Relaxed structures: Pm-3m PrCd(110) on Fm-3m Cu(111)

4 cells of PrCd(110) on 15 of Cu(111), with [001] along [10-1]; the film is strained by +0.4% and −1.7% in the plane and +1.1% along its normal. The learned potential PET-MAD placed the film on the substrate, for up to three pairs of terminations. DFT then relaxed up to 6 Å on each side of the interface, with the rest of the substrate held and the rest of the film rigid, and the same atoms of each slab alone.

The strained slab of Pm-3m PrCd(110) alone (20 Cd and 20 Pr atoms), relaxed in r2SCAN+rVV10:
40
Lattice="-7.5718 0 0 3.7859 -10.929 0 0 0 25.6" pbc="T T F"
Cd -3.132 -10.674 7.369
Cd 0.647 -10.674 7.369
Pr -1.242 -7.941 7.427
Pr 2.543 -7.942 7.426
Cd -3.135 -5.21 7.369
Cd 0.651 -5.21 7.369
Pr -5.028 -2.478 7.427
Pr -1.242 -2.477 7.426
Pr -1.242 -10.675 10.045
Pr 2.543 -10.676 10.042
Pr -5.028 -5.211 10.044
Pr -1.242 -5.211 10.044
Cd -3.136 -7.944 10.075
Cd 0.651 -7.944 10.075
Cd -3.135 -2.48 10.075
Cd 0.65 -2.48 10.075
Cd -3.136 -10.675 12.799
Cd 0.65 -10.675 12.799
Pr -1.243 -7.943 12.799
Pr 2.543 -7.943 12.799
Cd -3.136 -5.211 12.799
Cd 0.65 -5.211 12.799
Pr -5.029 -2.478 12.799
Pr -1.243 -2.478 12.799
Pr -1.248 -10.681 15.517
Pr 2.538 -10.681 15.517
Pr -5.034 -5.216 15.517
Pr -1.248 -5.216 15.517
Cd -3.131 -7.944 15.793
Cd 0.655 -7.944 15.793
Cd -3.131 -2.479 15.793
Cd 0.655 -2.479 15.793
Cd -3.133 -10.675 18.236
Cd 0.653 -10.675 18.236
Cd -3.133 -5.21 18.236
Cd 0.653 -5.21 18.236
Pr -1.243 -7.946 18.491
Pr 2.543 -7.946 18.491
Pr -5.029 -2.481 18.491
Pr -1.243 -2.481 18.491
